Relaxed structures from a DFT study of N on O's site next to a vacancy of Sc in Sc2O3 (Ia-3)

They can include metastable forms, forms that only their symmetry keeps from distorting, and reference structures, such as a clean host or a free molecule. Many lattices were held, and may come from another functional. Learned potentials proposed many of the starting structures, and made any amorphous part.

A supercell with the defect (1 N, 47 O and 31 Sc atoms, charge +2), relaxed in HSE06:
79
Lattice="0 9.8337 0 0 0 -9.8337 -9.8337 0 0" pbc="T T T"
Sc -4.98 0.021 -9.805
Sc -2.482 2.16 -9.822
Sc -9.76 4.814 -9.766
Sc -7.279 7.635 -9.763
Sc -0.045 0.135 -9.727
Sc -2.628 7.094 -9.688
O -6.328 1.278 -8.874
O -3.523 3.625 -8.896
O -8.437 6.181 -8.877
O -1.408 8.583 -8.855
O -1.312 5.887 -8.555
O -0.97 1.443 -8.548
O -8.881 3.498 -8.548
O -6.206 3.965 -8.46
O -4.031 6.298 -8.526
O -5.861 8.423 -8.536
O -8.548 8.877 -8.537
O -3.639 0.953 -8.446
Sc -4.925 2.461 -7.713
Sc 0 7.367 -7.74
Sc -2.809 4.882 -7.387
Sc -7 9.816 -7.373
Sc -2.148 0.013 -7.326
Sc -7.711 4.915 -7.335
Sc -0.009 2.515 -6.997
Sc -4.975 7.357 -6.985
O -8.516 0.949 -6.377
O -1.299 3.982 -6.34
O -6.237 5.853 -6.279
O -3.641 8.86 -6.32
O -5.835 1.369 -6.203
O -3.972 3.52 -6.213
O -8.92 6.334 -6.232
O -0.956 8.449 -6.114
O -8.445 3.618 -5.884
O -3.566 6.177 -5.915
O -6.289 8.548 -5.85
O -1.356 1.281 -5.841
Sc -9.648 0.025 -5.059
Sc -2.49 7.56 -4.997
Sc -7.343 2.155 -4.947
Sc -2.444 2.805 -4.93
Sc -4.944 4.913 -4.931
Sc -0.001 4.999 -4.868
Sc -4.884 9.821 -4.936
Sc -7.457 7.029 -4.845
O -6.275 3.612 -3.987
O -1.517 6.142 -4.01
O -8.404 8.66 -4.023
O -3.505 1.286 -3.944
O -8.88 1.427 -3.683
O -8.408 5.671 -3.66
O -0.959 3.515 -3.64
O -5.793 6.337 -3.618
O -3.727 8.446 -3.588
O -6.176 0.934 -3.537
O -3.638 3.976 -3.531
Sc -4.926 2.481 -2.831
Sc -7.692 0.035 -2.579
Sc -2.154 4.904 -2.563
Sc -7.022 4.919 -2.487
Sc -2.93 0.095 -2.332
Sc -9.826 2.48 -2.151
Sc -4.895 7.361 -2.113
N -0.359 7.671 -1.766
O -1.297 0.896 -1.449
O -8.53 3.944 -1.372
O -0.619 6.528 -1.358
O -6.323 8.843 -1.382
O -4.007 1.406 -1.266
O -5.844 3.501 -1.293
O -3.513 5.918 -1.342
O -9.118 8.148 -1.338
O -8.47 1.215 -0.97
O -1.37 3.685 -0.96
O -6.244 6.188 -0.936
O -3.612 8.586 -0.885
Sc -7.355 2.78 -0.017
Sc -4.916 4.879 -0.013

A supercell with the defect (1 N, 47 O and 31 Sc atoms, charge +2), relaxed in PBEsol:
79
Lattice="0 9.8337 0 0 0 -9.8337 -9.8337 0 0" pbc="T T T"
Sc -4.978 0.021 -9.808
Sc -2.481 2.153 -9.824
Sc -9.758 4.812 -9.765
Sc -7.279 7.641 -9.763
Sc -0.047 0.136 -9.728
Sc -2.628 7.088 -9.692
O -6.326 1.278 -8.874
O -3.524 3.625 -8.9
O -8.439 6.182 -8.873
O -1.408 8.585 -8.853
O -1.311 5.887 -8.556
O -0.969 1.443 -8.546
O -8.878 3.498 -8.546
O -6.205 3.967 -8.462
O -4.032 6.298 -8.528
O -5.858 8.424 -8.537
O -8.548 8.878 -8.536
O -3.638 0.952 -8.45
Sc -4.924 2.46 -7.721
Sc 0 7.368 -7.746
Sc -2.814 4.88 -7.39
Sc -6.994 9.815 -7.373
Sc -2.141 0.011 -7.324
Sc -7.717 4.915 -7.334
Sc -0.01 2.517 -6.991
Sc -4.976 7.358 -6.982
O -8.514 0.947 -6.374
O -1.301 3.984 -6.34
O -6.237 5.852 -6.279
O -3.643 8.862 -6.322
O -5.832 1.368 -6.205
O -3.974 3.522 -6.216
O -8.921 6.332 -6.228
O -0.956 8.448 -6.114
O -8.447 3.618 -5.883
O -3.566 6.177 -5.918
O -6.288 8.549 -5.851
O -1.355 1.284 -5.84
Sc -9.648 0.025 -5.058
Sc -2.493 7.563 -4.997
Sc -7.342 2.147 -4.947
Sc -2.444 2.811 -4.931
Sc -4.946 4.913 -4.934
Sc -0.004 5 -4.867
Sc -4.882 9.818 -4.936
Sc -7.457 7.023 -4.844
O -6.276 3.613 -3.992
O -1.515 6.141 -4.009
O -8.4 8.659 -4.023
O -3.508 1.289 -3.945
O -8.882 1.429 -3.684
O -8.41 5.668 -3.658
O -0.959 3.515 -3.641
O -5.795 6.333 -3.619
O -3.736 8.446 -3.593
O -6.179 0.935 -3.54
O -3.637 3.979 -3.534
Sc -4.924 2.48 -2.839
Sc -7.696 0.038 -2.578
Sc -2.152 4.904 -2.561
Sc -7.014 4.919 -2.489
Sc -2.926 0.096 -2.332
Sc -9.826 2.484 -2.143
Sc -4.897 7.363 -2.109
N -0.382 7.689 -1.737
O -1.3 0.905 -1.441
O -8.528 3.945 -1.372
O -6.318 8.844 -1.38
O -4.009 1.404 -1.268
O -5.842 3.5 -1.295
O -3.523 5.918 -1.344
O -0.623 6.515 -1.348
O -9.106 8.16 -1.331
O -8.469 1.219 -0.969
O -1.37 3.686 -0.958
O -6.249 6.187 -0.937
O -3.608 8.587 -0.887
Sc -7.353 2.785 -0.018
Sc -4.918 4.878 -0.016

A supercell with the defect (1 N, 47 O and 31 Sc atoms, charge +2), relaxed in RPBE:
79
Lattice="0 9.8337 0 0 0 -9.8337 -9.8337 0 0" pbc="T T T"
Sc -4.976 0.021 -9.814
Sc -2.479 2.157 -9.83
Sc -9.76 4.812 -9.766
Sc -7.281 7.639 -9.769
Sc -0.039 0.136 -9.729
Sc -2.622 7.09 -9.693
O -6.336 1.273 -8.877
O -3.513 3.626 -8.905
O -8.431 6.179 -8.883
O -1.413 8.588 -8.861
O -0.964 1.455 -8.553
O -8.884 3.486 -8.549
O -6.201 3.972 -8.45
O -1.307 5.881 -8.548
O -4.037 6.305 -8.529
O -5.852 8.413 -8.54
O -8.548 8.881 -8.529
O -3.642 0.945 -8.444
Sc -4.924 2.459 -7.716
Sc -0.001 7.37 -7.741
Sc -2.807 4.881 -7.39
Sc -7 9.81 -7.37
Sc -2.148 0.013 -7.327
Sc -7.712 4.914 -7.334
Sc -0.011 2.515 -6.989
Sc -4.976 7.355 -6.981
O -8.527 0.935 -6.38
O -1.293 3.996 -6.344
O -6.234 5.846 -6.285
O -3.647 8.866 -6.331
O -5.829 1.374 -6.198
O -3.978 3.511 -6.209
O -8.922 6.344 -6.223
O -0.95 8.439 -6.112
O -8.438 3.622 -5.872
O -3.551 6.173 -5.909
O -1.372 1.279 -5.832
O -6.304 8.55 -5.836
Sc -9.665 0.019 -5.046
Sc -2.48 7.564 -4.993
Sc -7.344 2.146 -4.945
Sc -2.444 2.811 -4.929
Sc -4.947 4.913 -4.931
Sc -0.001 5.009 -4.859
Sc -4.88 9.815 -4.931
Sc -7.465 7.034 -4.834
O -3.49 1.28 -3.954
O -6.288 3.616 -3.992
O -1.5 6.162 -3.994
O -8.433 8.644 -4.006
O -8.889 1.434 -3.684
O -0.95 3.512 -3.644
O -8.433 5.696 -3.622
O -5.793 6.352 -3.627
O -3.726 8.435 -3.591
O -6.174 0.922 -3.525
O -3.64 3.986 -3.519
Sc -4.922 2.476 -2.835
Sc -7.702 0.029 -2.571
Sc -2.147 4.912 -2.555
Sc -7.023 4.924 -2.485
Sc -2.905 0.085 -2.344
Sc -9.823 2.482 -2.151
Sc -4.892 7.366 -2.115
N -0.388 7.698 -1.78
O -1.273 0.885 -1.472
O -8.532 3.951 -1.382
O -3.524 5.913 -1.351
O -0.637 6.526 -1.365
O -9.111 8.169 -1.355
O -6.311 8.844 -1.393
O -3.999 1.407 -1.273
O -5.835 3.487 -1.29
O -8.45 1.213 -0.962
O -1.381 3.689 -0.956
O -6.258 6.181 -0.935
O -3.591 8.59 -0.885
Sc -7.352 2.779 -0.018
Sc -4.915 4.877 -0.018

A supercell with the defect (1 N, 47 O and 31 Sc atoms, charge +2), relaxed in r2SCAN:
79
Lattice="0 9.8337 0 0 0 -9.8337 -9.8337 0 0" pbc="T T T"
Sc -4.977 0.02 -9.809
Sc -2.479 2.157 -9.827
Sc -9.759 4.815 -9.766
Sc -7.28 7.637 -9.766
Sc -0.043 0.132 -9.731
Sc -2.622 7.091 -9.695
O -6.327 1.277 -8.878
O -3.521 3.624 -8.901
O -8.436 6.182 -8.879
O -1.406 8.582 -8.862
O -1.31 5.882 -8.553
O -0.967 1.443 -8.549
O -8.881 3.496 -8.546
O -6.205 3.97 -8.458
O -4.031 6.299 -8.528
O -5.857 8.421 -8.538
O -8.546 8.88 -8.536
O -3.639 0.948 -8.448
Sc -4.924 2.46 -7.717
Sc 0 7.368 -7.741
Sc -2.809 4.881 -7.39
Sc -7 9.814 -7.374
Sc -2.145 0.013 -7.329
Sc -7.713 4.914 -7.334
Sc -0.01 2.515 -6.994
Sc -4.975 7.356 -6.986
O -8.519 0.943 -6.375
O -1.298 3.988 -6.34
O -6.237 5.85 -6.279
O -3.643 8.863 -6.326
O -5.834 1.37 -6.205
O -3.975 3.518 -6.214
O -8.92 6.336 -6.228
O -0.953 8.446 -6.119
O -8.446 3.62 -5.877
O -3.562 6.176 -5.912
O -1.36 1.282 -5.838
O -6.295 8.548 -5.846
Sc -9.657 0.024 -5.052
Sc -2.489 7.563 -4.998
Sc -7.343 2.15 -4.946
Sc -2.445 2.808 -4.929
Sc -4.945 4.912 -4.931
Sc -0.003 5.003 -4.864
Sc -4.882 9.819 -4.936
Sc -7.46 7.031 -4.841
O -3.504 1.286 -3.95
O -6.278 3.613 -3.99
O -1.511 6.153 -4
O -8.417 8.653 -4.012
O -8.881 1.43 -3.681
O -0.955 3.515 -3.641
O -8.419 5.68 -3.645
O -5.794 6.338 -3.621
O -3.738 8.444 -3.595
O -6.179 0.93 -3.536
O -3.637 3.98 -3.527
Sc -4.925 2.479 -2.833
Sc -7.697 0.032 -2.572
Sc -2.149 4.907 -2.556
Sc -7.021 4.921 -2.486
Sc -2.92 0.091 -2.339
Sc -9.823 2.482 -2.15
Sc -4.894 7.363 -2.115
N -0.377 7.686 -1.757
O -1.291 0.897 -1.452
O -8.529 3.949 -1.374
O -0.625 6.524 -1.351
O -6.317 8.845 -1.385
O -4.003 1.405 -1.271
O -5.842 3.497 -1.293
O -3.519 5.914 -1.346
O -9.114 8.161 -1.335
O -8.465 1.218 -0.966
O -1.372 3.686 -0.956
O -6.248 6.186 -0.936
O -3.603 8.586 -0.888
Sc -7.354 2.781 -0.017
Sc -4.915 4.878 -0.016
